Relaxed surfaces of Li2SnSi15Y14 (Pmm2)

Miller indices refer to the conventional cell with roughly a = 4.3 Å, b = 3.8 Å, c = 42.3 Å. A slab's termination, or an adsorbate's site, needn't be the most stable one. Unless it was free, the lattice is the bulk crystal's, which may come from another functional.

A (001) slab (2 Li, 15 Si, 1 Sn and 14 Y atoms), relaxed in r2SCAN with the first 24 atoms held:
32
Lattice="3.8353 0 0 0 4.2842 0 0 0 55.2181" pbc="T T F"
Y 1.918 0 12.924
Si 0 2.142 13.613
Si 1.918 2.142 15.205
Y 0 0 15.894
Y 1.918 2.142 18.213
Si 0 0 18.9
Si 1.918 0 20.493
Y 0 2.142 21.181
Y 1.918 0 23.532
Si 0 2.142 24.147
Si 1.918 2.142 25.636
Li 0 0 26.292
Y 1.918 2.142 28.514
Si 0 0 29.235
Si 1.918 0 30.802
Y 0 2.142 31.485
Y 1.918 0 33.804
Si 0 2.142 34.493
Si 1.918 2.142 36.085
Y 0 0 36.774
Y 1.918 2.142 39.095
Si 0 0 39.778
Si 1.918 0 41.37
Y 0 2.142 42.066
Y 1.918 2.142 7.729
Si 0 0 8.301
Si 1.918 0 9.922
Y 0 2.142 10.603
Y 1.918 0 44.398
Si 0 2.142 45.018
Sn 1.918 2.142 46.91
Li 0 0 47.178

A (113) slab (8 Li, 60 Si, 4 Sn and 56 Y atoms), relaxed in r2SCAN with the first 49 atoms held:
128
Lattice="5.7501 0 0 1.9244 43.1066 0 0 0 26.8963" pbc="T T F"
Y 6.395 38.55 11.37
Si 3.837 24.64 11.463
Si 3.52 39.084 11.478
Y 6.712 25.31 11.599
Y 2.241 33.052 11.712
Si 5.433 19.293 11.836
Si 5.116 33.722 11.848
Li 2.558 19.936 11.966
Y 3.837 27.582 12.06
Si 1.279 13.97 12.213
Si 6.712 28.258 12.197
Y 4.154 14.643 12.35
Y 5.433 22.114 12.408
Si 2.875 8.502 12.562
Si 2.558 22.82 12.551
Y 5.75 9.178 12.699
Y 1.279 16.947 12.817
Si 4.471 3.041 12.911
Si 4.154 17.55 12.94
Y 1.596 3.711 13.047
Y 2.875 11.451 13.16
Si 5.75 12.124 13.297
Sn 2.241 40.637 13.251
Li 5.116 41.356 13.397
Y 4.471 5.983 13.508
Si 1.596 6.658 13.645
Si 3.837 34.997 13.564
Y 6.712 35.68 13.703
Y 0.317 0.53 13.86
Si 5.433 29.533 13.914
Si 3.192 1.215 13.999
Y 2.558 30.209 14.051
Y 3.837 37.982 14.17
Si 1.279 24.072 14.263
Si 6.712 38.516 14.278
Y 4.154 24.742 14.399
Y 5.433 32.484 14.512
Si 2.875 18.725 14.636
Si 2.558 33.153 14.648
Li 5.75 19.368 14.766
Y 1.279 27.014 14.86
Si 4.471 13.401 15.014
Si 4.154 27.69 14.997
Y 1.596 14.075 15.15
Y 2.875 21.546 15.208
Si 6.067 7.934 15.362
Si 5.75 22.252 15.352
Y 3.192 8.61 15.499
Y 4.471 16.379 15.618
Sn 2.02 41.703 7.688
Li 4.787 42.52 7.803
Si 3.36 36.051 7.975
Y 6.216 36.756 8.158
Si 4.934 30.598 8.32
Y 5.546 1.637 8.351
Si 2.722 2.354 8.465
Y 2.031 31.293 8.498
Y 3.301 39.038 8.539
Si 6.193 39.719 8.563
Si 6.519 25.14 8.666
Y 3.612 25.845 8.843
Y 4.819 33.569 8.95
Si 1.952 34.322 8.958
Si 2.372 19.8 9.172
Li 5.22 20.48 9.334
Y 6.406 28.105 9.304
Si 3.532 28.86 9.3
Si 3.971 14.476 9.418
Y 1.078 15.17 9.59
Y 2.253 22.652 9.632
Si 5.121 23.439 9.693
Si 5.56 9.02 9.767
Y 2.655 9.721 9.936
Si 1.294 3.562 10.016
Y 3.858 17.487 10.023
Si 0.992 18.168 10.145
Y 4.156 4.262 10.283
Sn 4.762 41.176 10.348
Y 5.436 11.982 10.397
Si 2.57 12.739 10.4
Li 7.592 41.915 10.647
Y 1.27 6.543 10.744
Si 4.15 7.282 10.741
Si 6.414 35.549 10.786
Y 3.519 36.248 10.909
Y 2.875 1.072 11.081
Si 2.251 30.088 11.132
Si 5.762 1.812 11.249
Y 5.116 30.793 11.251
Si 1.902 2.48 15.679
Si 1.582 17.001 15.729
Y 4.797 3.18 15.819
Y 6.072 10.862 15.96
Si 3.188 11.571 16.082
Li 2.623 40.683 16.212
Y 1.917 5.409 16.281
Sn 5.475 39.969 16.298
Si 4.776 6.118 16.419
Si 7.035 34.348 16.449
Y 4.155 35.091 16.488
Y 5.427 43.09 16.609
Si 2.875 28.917 16.807
Y 5.747 29.671 16.813
Si 0.632 0.705 16.868
Y 7.026 37.379 16.957
Si 4.468 23.461 17.127
Si 4.134 37.846 17.133
Y 1.592 24.217 17.159
Y 2.796 31.926 17.265
Li 3.239 18.894 17.432
Si 6.103 18.144 17.514
Si 5.645 32.615 17.451
Y 4.386 26.482 17.611
Si 1.479 27.181 17.796
Si 1.925 12.778 17.906
Y 4.797 13.522 17.916
Y 5.985 21.021 17.977
Si 3.062 21.757 18.115
Si 3.491 7.316 18.244
Y 0.619 8.08 18.268
Y 1.916 15.839 18.376
Si 4.963 1.902 18.455
Si 4.806 16.382 18.497
Y 2.121 2.63 18.562
Y 3.427 10.343 18.698
Si 0.527 11.041 18.895
Y 4.99 4.852 19.016
Si 2.082 5.557 19.21

A (010) slab (6 Li, 45 Si, 3 Sn and 42 Y atoms), relaxed in r2SCAN with the first 32 atoms held:
96
Lattice="4.2842 0 0 0 42.2455 0 0 0 24.8883" pbc="T T F"
Y 2.142 1.121 11.485
Si 0 3.393 11.485
Y 0 6.395 11.485
Si 2.142 8.676 11.485
Y 2.142 11.684 11.485
Si 0 13.964 11.485
Y 0 17.002 11.485
Si 2.142 19.107 11.485
Y 2.142 21.985 11.485
Si 0 24.272 11.485
Y 0 27.274 11.485
Si 2.142 29.556 11.485
Y 2.142 32.566 11.485
Si 0 34.841 11.485
Y 0 37.886 11.485
Sn 2.142 40.305 11.485
Si 0 1.82 13.403
Y 2.142 4.077 13.403
Si 2.142 7.084 13.403
Y 0 9.365 13.403
Si 0 12.371 13.403
Y 2.142 14.652 13.403
Si 2.142 17.618 13.403
Li 0 19.762 13.403
Si 0 22.705 13.403
Y 2.142 24.956 13.403
Si 2.142 27.964 13.403
Y 0 30.245 13.403
Si 0 33.249 13.403
Y 2.142 35.537 13.403
Si 2.142 38.431 13.403
Li 0 41.039 13.403
Sn 2.142 40.192 7.262
Y 2.142 1.211 7.642
Si 0 3.214 7.59
Y 0 6.464 7.62
Si 2.142 8.517 7.582
Y 2.142 11.781 7.615
Si 0 13.833 7.598
Y 0 17.084 7.608
Si 2.142 19.033 7.574
Y 2.142 22.053 7.643
Si 0 24.088 7.586
Y 0 27.341 7.619
Si 2.142 29.393 7.581
Y 2.142 32.656 7.621
Si 0 34.706 7.604
Y 0 37.824 7.573
Si 2.142 38.544 9.449
Li 0 40.895 9.368
Y 2.142 4.084 9.519
Si 2.142 7.114 9.528
Y 0 9.379 9.506
Si 0 12.406 9.53
Y 2.142 14.673 9.54
Li 0 19.784 9.471
Y 2.142 24.963 9.513
Si 2.142 27.992 9.529
Y 0 30.254 9.511
Si 0 33.277 9.533
Si 0 1.84 9.568
Si 2.142 17.707 9.552
Si 0 22.729 9.567
Y 2.142 35.55 9.559
Si 0 3.413 15.298
Si 2.142 8.656 15.349
Y 0 16.9 15.303
Si 0 24.253 15.317
Y 0 27.263 15.348
Y 2.142 32.51 15.341
Y 0 6.419 15.357
Y 2.142 11.659 15.356
Si 0 13.881 15.36
Si 2.142 19.017 15.407
Si 2.142 29.507 15.352
Si 0 34.739 15.365
Y 0 37.759 15.358
Y 2.142 1.128 15.508
Y 2.142 21.969 15.452
Sn 2.142 40.185 15.567
Y 2.142 4.123 17.245
Si 2.142 17.49 17.197
Li 0 19.495 17.205
Si 0 2.19 17.319
Si 2.142 7.276 17.3
Y 0 9.315 17.265
Si 0 12.491 17.305
Y 2.142 14.526 17.309
Si 0 22.936 17.297
Y 2.142 24.922 17.255
Si 2.142 28.111 17.295
Y 0 30.147 17.274
Si 0 33.305 17.291
Y 2.142 35.322 17.341
Si 2.142 38.207 17.311
Li 0 39.42 18.105

A (112) slab (8 Li, 60 Si, 4 Sn and 56 Y atoms), relaxed in r2SCAN with the first 48 atoms held:
128
Lattice="5.7501 0 0 -0.6338 42.6304 0 0 0 26.4474" pbc="T T F"
Si 5.433 19.317 11.205
Sn 2.241 40.708 11.215
Li 2.558 19.967 11.293
Li 5.116 41.435 11.314
Y 2.875 1.111 11.626
Y -0.317 22.169 11.591
Si 0 1.804 11.719
Si 2.558 22.884 11.688
Si 1.279 14.03 11.932
Si 3.837 35.101 11.899
Y 4.154 14.711 12.024
Y 0.962 35.791 11.992
Y 1.279 17.04 12.339
Y 3.837 38.119 12.307
Si 4.154 17.651 12.421
Si 0.962 38.659 12.38
Si 2.875 8.597 12.638
Si -0.317 29.672 12.606
Y 0 9.28 12.731
Y 2.558 30.355 12.698
Y 2.875 11.579 13.042
Y -0.317 32.655 13.009
Si 0 12.26 13.134
Si 2.558 33.332 13.101
Si 4.471 3.17 13.346
Si 1.279 24.245 13.314
Y 1.596 3.848 13.438
Y 4.154 24.922 13.405
Y 4.471 6.145 13.749
Y 1.279 27.22 13.716
Si 1.596 6.828 13.841
Si 4.154 27.903 13.808
Si 2.875 18.934 14.037
Sn -0.317 40.324 14.047
Li 0 19.584 14.125
Li 2.558 41.052 14.145
Y 2.875 21.786 14.423
Y 0.317 0.728 14.457
Si 0 22.5 14.519
Si 3.192 1.421 14.551
Si 1.279 34.718 14.73
Si 4.471 13.647 14.763
Y 4.154 35.408 14.824
Y 1.596 14.328 14.855
Y 1.279 37.735 15.139
Y 4.471 16.657 15.171
Si 4.154 38.276 15.212
Si 1.596 17.267 15.253
Si 4.001 3.902 7.732
Si 0.791 24.979 7.698
Y 3.633 25.697 7.838
Y 1.088 4.624 7.868
Y 0.755 27.935 8.134
Y 3.953 6.863 8.166
Si 1.113 7.594 8.223
Si 3.666 28.668 8.19
Sn -0.578 41.019 8.353
Si 2.368 19.663 8.515
Li 2.223 41.676 8.47
Li 5.233 20.349 8.632
Y 5.469 1.487 8.832
Si 2.587 2.255 8.827
Y 2.264 22.538 8.786
Si 5.135 23.332 8.802
Si 3.965 14.372 9.112
Si 0.788 35.444 9.079
Y 1.074 15.075 9.234
Y 3.649 36.163 9.21
Si 3.626 39.157 9.448
Y 3.859 17.411 9.513
Y 0.742 38.467 9.472
Si 0.993 18.09 9.591
Si 5.44 8.936 9.702
Si 2.246 30.013 9.667
Y 2.555 9.653 9.928
Y 5.114 30.725 9.895
Y 5.415 11.956 10.238
Si 2.556 12.7 10.193
Y 2.233 33.036 10.202
Si 5.124 33.776 10.163
Si 1.301 3.542 10.544
Si 3.854 24.613 10.512
Y 4.15 4.251 10.648
Y 0.954 25.325 10.612
Y 1.275 6.503 10.941
Y 3.829 27.577 10.908
Si 4.162 7.217 11.042
Si 0.969 28.294 11.008
Si 0.316 8.206 15.441
Si 2.873 29.276 15.407
Y 3.201 8.922 15.541
Y 0.011 29.989 15.504
Y 0.327 11.185 15.849
Y 2.883 32.25 15.81
Si 3.186 11.898 15.942
Si -0.009 32.963 15.905
Y 4.801 3.462 16.242
Si 4.482 23.799 16.225
Y 1.613 24.539 16.207
Si 1.921 2.725 16.265
Y 1.927 5.775 16.544
Y 4.489 26.841 16.504
Si 1.6 27.552 16.743
Si 4.79 6.485 16.78
Li 3.243 19.276 16.816
Si 0.354 18.529 16.949
Li 0.039 40.7 16.966
Sn 2.892 39.868 17.127
Y 3.429 0.352 17.228
Y 0.243 21.419 17.219
Si 0.512 1.071 17.34
Si 3.071 22.158 17.308
Si 4.466 34.246 17.644
Y 1.589 34.998 17.64
Si 1.917 13.204 17.684
Y 4.793 13.954 17.655
Y 1.917 16.289 17.966
Si 4.807 16.839 18.048
Y 4.463 37.326 17.951
Si 1.578 37.785 18.109
Si 0.183 28.893 18.219
Si 3.375 7.835 18.255
Y 0.532 8.562 18.316
Y 3.09 29.616 18.285
Y 3.414 10.805 18.613
Y 0.218 31.856 18.58
Si 3.064 32.56 18.724
Si 0.51 11.52 18.761

A (112) slab (8 Li, 60 Si, 4 Sn and 56 Y atoms), relaxed in r2SCAN with the first 48 atoms held:
128
Lattice="5.7501 0 0 -0.6338 42.6304 0 0 0 26.431" pbc="T T F"
Si 3.837 14.413 11.208
Si 0.645 35.484 11.175
Y 0.962 15.094 11.3
Y 3.52 36.174 11.269
Y 3.837 17.424 11.616
Y 0.645 38.502 11.583
Si 0.962 18.034 11.698
Si 3.52 39.042 11.656
Si 5.433 8.98 11.915
Si 2.241 30.055 11.883
Y 2.558 9.663 12.007
Y 5.116 30.738 11.975
Y 5.433 11.962 12.318
Y 2.241 33.038 12.286
Si 2.558 12.643 12.411
Si 5.116 33.715 12.378
Si 1.279 3.553 12.623
Si 3.837 24.628 12.59
Y 4.154 4.231 12.714
Y 0.962 25.305 12.682
Y 1.279 6.529 13.025
Y 3.837 27.603 12.993
Si 4.154 7.211 13.118
Si 0.962 28.286 13.085
Si 5.433 19.317 13.314
Sn 2.241 40.708 13.324
Li 2.558 19.967 13.401
Li 5.116 41.435 13.422
Y 2.875 1.111 13.734
Y -0.317 22.169 13.699
Si 0 1.804 13.828
Si 2.558 22.884 13.796
Si 1.279 14.03 14.04
Si 3.837 35.101 14.007
Y 4.154 14.711 14.132
Y 0.962 35.791 14.1
Y 1.279 17.04 14.447
Y 3.837 38.119 14.415
Si 4.154 17.651 14.53
Si 0.962 38.659 14.488
Si 2.875 8.597 14.747
Si -0.317 29.672 14.714
Y 0 9.28 14.839
Y 2.558 30.355 14.807
Y -0.317 32.655 15.118
Y 2.875 11.579 15.15
Si 0 12.26 15.242
Si 2.558 33.332 15.209
Sn 2.02 41.411 7.707
Li 4.783 42.237 7.767
Si 4.972 20.066 7.852
Li 2.047 20.772 7.977
Y 4.882 22.904 8.107
Y 2.353 1.855 8.163
Si 5.28 2.58 8.231
Si 2.069 23.665 8.207
Si 0.781 14.735 8.386
Si 3.354 35.789 8.351
Y 3.638 15.437 8.512
Y 0.461 36.506 8.481
Y 3.299 38.806 8.727
Si 0.442 39.487 8.703
Y 0.679 17.782 8.787
Si 3.563 18.464 8.862
Si 2.368 9.313 9.092
Si 4.925 30.382 9.059
Y 5.214 10.025 9.215
Y 2.021 31.093 9.181
Y 2.244 12.31 9.527
Si 5.129 13.066 9.481
Y 4.813 33.383 9.494
Si 1.947 34.132 9.452
Si 3.852 3.884 9.7
Si 0.645 24.953 9.671
Y 0.964 4.6 9.921
Y 3.51 25.671 9.887
Si 3.511 28.716 10.147
Y 3.828 6.906 10.23
Si 0.958 7.644 10.179
Y 0.628 27.976 10.201
Sn 4.762 41.055 10.392
Si 2.26 19.655 10.5
Li 5.091 20.351 10.608
Li 1.842 41.817 10.646
Y 5.433 1.469 10.925
Y 2.247 22.527 10.894
Si 2.569 2.218 11.045
Si 5.128 23.298 11.014
Si 4.46 3.175 15.421
Si 1.269 24.253 15.388
Y 1.606 3.884 15.515
Y 4.165 24.959 15.486
Y 4.476 6.138 15.829
Y 1.286 27.21 15.795
Si 1.584 6.854 15.92
Si 4.142 27.929 15.887
Li 0.08 19.609 16.12
Si 2.929 18.893 16.238
Li 2.622 40.945 16.275
Sn -0.277 40.242 16.408
Y 0.31 0.745 16.513
Y 2.871 21.811 16.495
Si 3.19 1.482 16.724
Si 0.001 22.564 16.689
Y 1.606 14.328 16.935
Si 1.282 34.641 16.93
Y 4.152 35.386 16.919
Si 4.483 13.591 16.969
Y 4.487 16.661 17.249
Y 1.273 37.699 17.235
Si 1.623 17.205 17.324
Si 4.13 38.179 17.381
Y 3.178 8.932 17.634
Si 2.86 29.238 17.631
Y -0.014 29.997 17.601
Si 0.3 8.168 17.664
Y 0.237 11.213 17.928
Y 2.791 32.275 17.897
Si -0.107 32.975 18.041
Si 3.088 11.922 18.073
Si 1.771 2.78 18.23
Si 4.339 23.857 18.204
Y 4.679 3.514 18.288
Y 1.492 24.593 18.255
Y 1.799 5.761 18.596
Y 4.362 26.833 18.563
Si 4.64 6.477 18.742
Si 1.452 27.551 18.712

A (113) slab (8 Li, 60 Si, 4 Sn and 56 Y atoms), relaxed in r2SCAN with the first 46 atoms held:
128
Lattice="5.7501 0 0 1.9244 43.1066 0 0 0 26.5827" pbc="T T F"
Y 6.712 25.31 11.285
Y 2.241 33.052 11.398
Si 5.433 19.293 11.522
Si 5.116 33.722 11.534
Li 2.558 19.936 11.652
Y 3.837 27.582 11.746
Si 1.279 13.97 11.9
Si 6.712 28.258 11.883
Y 4.154 14.643 12.036
Y 5.433 22.114 12.094
Si 2.875 8.502 12.248
Si 2.558 22.82 12.238
Y 5.75 9.178 12.385
Y 1.279 16.947 12.504
Si 4.471 3.041 12.598
Si 4.154 17.55 12.626
Y 1.596 3.711 12.734
Y 2.875 11.451 12.846
Sn 2.241 40.637 12.937
Si 5.75 12.124 12.983
Li 5.116 41.356 13.083
Y 4.471 5.983 13.195
Si 1.596 6.658 13.332
Si 3.837 34.997 13.251
Y 6.712 35.68 13.389
Y 0.317 0.53 13.546
Si 5.433 29.533 13.6
Si 3.192 1.215 13.685
Y 2.558 30.209 13.737
Si 1.279 24.072 13.95
Y 3.837 37.982 13.857
Si 6.712 38.516 13.965
Y 4.154 24.742 14.086
Y 5.433 32.484 14.199
Si 2.875 18.725 14.323
Si 2.558 33.153 14.335
Li 5.75 19.368 14.453
Y 1.279 27.014 14.547
Si 4.471 13.401 14.7
Si 4.154 27.69 14.684
Y 1.596 14.075 14.837
Y 2.875 21.546 14.895
Si 6.067 7.934 15.049
Si 5.75 22.252 15.038
Y 3.192 8.61 15.186
Y 4.471 16.379 15.304
Si 3.349 36.007 7.669
Y 6.186 36.71 7.806
Si 4.929 30.586 8.003
Y 5.595 1.623 8.16
Si 2.737 2.412 8.167
Y 2.025 31.283 8.188
Y 3.282 38.976 8.222
Si 6.185 39.517 8.19
Si 6.522 25.135 8.355
Y 3.615 25.839 8.539
Y 4.813 33.549 8.643
Si 1.942 34.299 8.659
Si 2.372 19.798 8.857
Li 5.223 20.479 9.021
Y 6.406 28.098 8.992
Si 3.531 28.853 8.991
Si 3.971 14.478 9.104
Y 1.078 15.171 9.277
Y 2.257 22.65 9.322
Si 5.123 23.435 9.382
Si 5.56 9.027 9.453
Y 2.657 9.727 9.624
Si 1.304 3.591 9.703
Y 3.859 17.487 9.71
Sn 4.834 41.239 9.677
Si 0.992 18.167 9.832
Y 4.174 4.27 9.976
Y 5.436 11.985 10.084
Si 2.571 12.741 10.086
Li 1.928 41.661 10.255
Y 1.277 6.557 10.431
Si 4.157 7.289 10.43
Si 6.413 35.535 10.464
Y 3.517 36.247 10.608
Y 2.906 1.041 10.745
Si 2.252 30.086 10.819
Y 5.119 30.793 10.935
Si 5.785 1.802 10.951
Y 6.412 38.566 11.011
Si 3.56 39.146 11.126
Si 3.85 24.631 11.166
Si 1.907 2.492 15.364
Si 1.582 17.001 15.415
Y 4.8 3.189 15.501
Y 6.072 10.863 15.646
Si 3.188 11.571 15.769
Sn 5.549 40.033 15.92
Li 2.691 40.822 15.888
Y 1.919 5.416 15.968
Si 4.778 6.121 16.106
Si 7.029 34.345 16.146
Y 4.141 35.085 16.15
Y 3.51 0.021 16.32
Si 0.638 0.731 16.547
Si 2.872 28.917 16.493
Y 5.744 29.67 16.499
Y 6.96 37.345 16.625
Si 4.467 23.461 16.814
Y 1.592 24.218 16.845
Si 4.065 37.97 16.908
Y 2.787 31.926 16.955
Li 3.239 18.894 17.118
Si 5.63 32.623 17.136
Si 6.103 18.145 17.199
Y 4.385 26.482 17.298
Si 1.477 27.182 17.482
Si 1.925 12.78 17.592
Y 4.797 13.524 17.602
Y 5.984 21.021 17.664
Si 3.062 21.757 17.802
Si 3.495 7.324 17.93
Y 0.622 8.086 17.953
Si 4.975 1.92 18.149
Y 1.917 15.84 18.063
Si 4.806 16.383 18.184
Y 2.129 2.645 18.252
Y 3.428 10.347 18.386
Si 0.528 11.045 18.582
Sn 2.556 39.338 18.599
Y 4.996 4.866 18.707
Li 5.443 39.395 18.817
Si 2.088 5.566 18.899

A (111) slab (8 Li, 60 Si, 4 Sn and 56 Y atoms), relaxed in r2SCAN with the first 48 atoms held:
128
Lattice="5.7501 0 0 2.5582 42.3421 0 0 0 26.5985" pbc="T T F"
Si 2.875 8.656 11.217
Y 5.75 9.344 11.264
Y 2.875 11.658 11.421
Si 5.75 12.343 11.467
Si 7.029 34.858 11.558
Y 4.154 35.553 11.605
Y 7.029 37.896 11.763
Si 4.154 38.44 11.8
Si 2.875 19.063 11.921
Li 5.75 19.717 11.966
Y 2.875 21.935 12.116
Si 5.75 22.654 12.164
Si 4.471 3.288 12.286
Y 1.596 3.971 12.333
Y 4.471 6.284 12.489
Si 1.596 6.971 12.536
Si 2.875 29.488 12.627
Y 5.75 30.176 12.673
Y 2.875 32.492 12.83
Si 5.75 33.173 12.876
Si 4.471 13.836 13
Y 1.596 14.522 13.046
Y 4.471 16.867 13.205
Si 1.596 17.481 13.246
Sn 2.875 40.213 13.352
Li 5.75 40.945 13.402
Y 0.317 0.925 13.559
Si 3.192 1.623 13.606
Si 4.471 24.121 13.696
Y 1.596 24.803 13.742
Y 4.471 27.116 13.898
Si 7.346 27.804 13.945
Si 6.067 8.463 14.069
Y 3.192 9.151 14.115
Y 6.067 11.465 14.272
Si 3.192 12.15 14.318
Si 4.471 34.665 14.409
Y 7.346 35.36 14.456
Y 4.471 37.703 14.614
Si 7.346 38.247 14.651
Si 6.067 18.87 14.772
Li 3.192 19.524 14.817
Y 6.067 21.742 14.967
Si 3.192 22.461 15.015
Si 1.913 3.096 15.137
Y 4.788 3.778 15.184
Y 1.913 6.091 15.34
Si 4.788 6.778 15.387
Sn 2.646 40.551 7.695
Li 5.416 41.372 7.712
Y 5.546 1.304 7.948
Si 2.723 2.03 7.97
Si 3.98 24.485 8.043
Y 6.823 25.207 8.134
Y 3.946 27.458 8.28
Si 6.856 28.193 8.288
Si 5.574 8.83 8.389
Y 2.667 9.559 8.478
Y 5.54 11.816 8.635
Si 2.696 12.564 8.638
Si 3.98 34.996 8.721
Y 6.838 35.72 8.799
Si 6.822 38.702 8.825
Y 3.929 38.027 8.893
Si 5.547 19.251 9.215
Si 1.295 3.429 9.349
Li 2.672 19.938 9.284
Y 5.454 22.125 9.29
Si 2.575 22.913 9.255
Y 4.158 4.159 9.524
Si 4.159 7.219 9.577
Y 1.274 6.474 9.67
Si 5.438 29.631 9.673
Y 2.556 30.356 9.852
Si 2.565 33.412 9.919
Si 1.282 13.984 10.033
Y 5.425 32.678 10.008
Y 4.169 14.701 10.22
Y 1.286 17.082 10.35
Si 4.169 17.745 10.384
Sn 5.399 40.371 10.414
Li 8.23 41.144 10.602
Y 2.875 1.1 10.733
Si 5.762 1.854 10.802
Si 7.045 24.303 10.876
Y 4.145 25.02 10.929
Y 7.02 27.285 11.073
Si 4.16 28.006 11.125
Si 6.065 29.278 15.448
Y 3.202 29.995 15.497
Y 6.075 32.271 15.65
Si 3.183 32.988 15.697
Si 1.91 13.632 15.82
Y 4.804 14.343 15.863
Y 1.911 16.674 16.042
Si 4.772 17.321 16.082
Li 3.253 40.653 16.284
Y 3.504 0.728 16.359
Si 0.636 1.476 16.527
Sn 6.102 39.943 16.47
Si 1.922 23.868 16.632
Y 4.803 24.606 16.565
Y 1.93 26.921 16.704
Y 0.644 8.956 16.942
Si 4.792 27.647 16.895
Si 3.51 8.21 17.028
Y 3.534 11.277 17.088
Si 6.397 12 17.266
Si 7.657 34.379 17.345
Y 4.781 35.128 17.294
Li 6.426 19.388 17.529
Y 7.655 37.459 17.454
Si 4.767 37.94 17.573
Si 3.518 18.648 17.718
Y 3.429 21.557 17.776
Si 6.259 22.301 17.82
Si 4.971 2.861 17.96
Y 2.129 3.602 17.965
Y 5.001 5.862 18.122
Si 2.093 6.598 18.219
Si 3.375 29.082 18.279
Y 6.282 29.806 18.297
Y 3.409 32.061 18.44
Si 6.257 32.771 18.537
Si 4.991 13.424 18.65
Y 2.159 14.139 18.676
Y 5.087 16.448 18.837
Si 2.216 17.013 18.899

A (111) slab (8 Li, 60 Si, 4 Sn and 56 Y atoms), relaxed in r2SCAN with the first 48 atoms held:
128
Lattice="5.7501 0 0 2.5582 42.3421 0 0 0 26.6144" pbc="T T F"
Si 7.029 34.858 11.214
Y 4.154 35.553 11.261
Y 7.029 37.896 11.42
Si 4.154 38.44 11.457
Si 2.875 19.063 11.578
Li 5.75 19.717 11.622
Y 2.875 21.935 11.772
Si 5.75 22.654 11.821
Si 4.471 3.288 11.943
Y 1.596 3.971 11.989
Y 4.471 6.284 12.146
Si 1.596 6.971 12.192
Si 2.875 29.488 12.283
Y 5.75 30.176 12.33
Y 2.875 32.492 12.486
Si 5.75 33.173 12.532
Si 4.471 13.836 12.656
Y 1.596 14.522 12.703
Y 4.471 16.867 12.861
Si 1.596 17.481 12.903
Sn 2.875 40.213 13.009
Li 5.75 40.945 13.058
Y 0.317 0.925 13.215
Si 3.192 1.623 13.262
Si 4.471 24.121 13.352
Y 1.596 24.803 13.398
Y 4.471 27.116 13.555
Si 7.346 27.804 13.601
Si 6.067 8.463 13.725
Y 3.192 9.151 13.772
Y 6.067 11.465 13.928
Si 3.192 12.15 13.974
Si 4.471 34.665 14.065
Y 7.346 35.36 14.112
Y 4.471 37.703 14.271
Si 7.346 38.247 14.308
Si 6.067 18.87 14.429
Li 3.192 19.524 14.473
Y 6.067 21.742 14.623
Si 3.192 22.461 14.672
Si 1.913 3.096 14.794
Y 4.788 3.778 14.84
Y 1.913 6.091 14.997
Si 4.788 6.778 15.043
Si 6.067 29.295 15.134
Y 3.192 29.983 15.181
Y 6.067 32.299 15.337
Si 3.192 32.981 15.383
Si 3.978 24.481 7.699
Y 6.82 25.204 7.791
Y 3.94 27.454 7.939
Si 6.85 28.189 7.946
Si 5.583 8.808 8.065
Y 2.675 9.53 8.155
Y 5.545 11.79 8.311
Si 2.7 12.539 8.313
Si 3.961 34.951 8.385
Y 6.798 35.675 8.428
Si 6.771 38.479 8.52
Y 3.873 37.975 8.579
Si 5.547 19.246 8.873
Li 2.67 19.933 8.941
Y 5.452 22.122 8.947
Si 2.573 22.91 8.912
Si 1.402 3.402 9.108
Y 4.244 4.127 9.188
Si 4.175 7.189 9.246
Y 1.296 6.431 9.34
Si 5.432 29.624 9.334
Y 2.547 30.351 9.514
Si 2.55 33.398 9.596
Si 1.285 13.969 9.694
Y 5.416 32.663 9.675
Y 4.169 14.688 9.879
Sn 5.422 40.337 9.86
Y 1.286 17.077 10.008
Si 4.169 17.74 10.04
Li 2.516 41.018 10.152
Y 2.878 1.091 10.427
Si 5.744 1.853 10.353
Si 7.044 24.301 10.533
Y 4.143 25.017 10.585
Y 7.018 27.282 10.733
Si 4.157 28.002 10.784
Si 2.889 8.629 10.9
Y 5.749 9.353 10.941
Y 2.866 11.628 11.098
Si 5.758 12.346 11.148
Si 1.911 13.634 15.477
Y 4.804 14.346 15.52
Y 1.912 16.675 15.698
Si 4.772 17.323 15.739
Sn 6.117 39.997 15.927
Li 3.278 40.781 15.857
Y 3.507 0.733 16.054
Si 0.614 1.496 16.08
Y 4.803 24.61 16.221
Si 1.921 23.87 16.288
Y 1.928 26.924 16.372
Y 0.651 8.964 16.587
Si 4.791 27.654 16.566
Si 3.519 8.229 16.68
Y 3.537 11.286 16.746
Si 6.399 12.005 16.922
Y 4.766 35.167 16.932
Si 7.652 34.415 17.025
Y 7.591 37.497 17.144
Li 6.426 19.39 17.185
Si 4.703 38.151 17.302
Si 3.518 18.651 17.374
Y 3.429 21.56 17.434
Si 6.258 22.304 17.477
Y 2.203 3.63 17.636
Si 5.075 2.88 17.717
Y 5.012 5.925 17.803
Si 2.107 6.643 17.884
Si 3.373 29.09 17.96
Y 6.278 29.824 17.971
Y 3.399 32.085 18.119
Si 6.241 32.82 18.215
Si 4.993 13.429 18.307
Y 2.16 14.143 18.334
Y 5.087 16.452 18.494
Si 2.216 17.017 18.555
Sn 3.124 39.839 18.655
Li 6.093 40.626 18.745
Y 0.835 0.593 18.838
Si 3.657 1.318 18.913
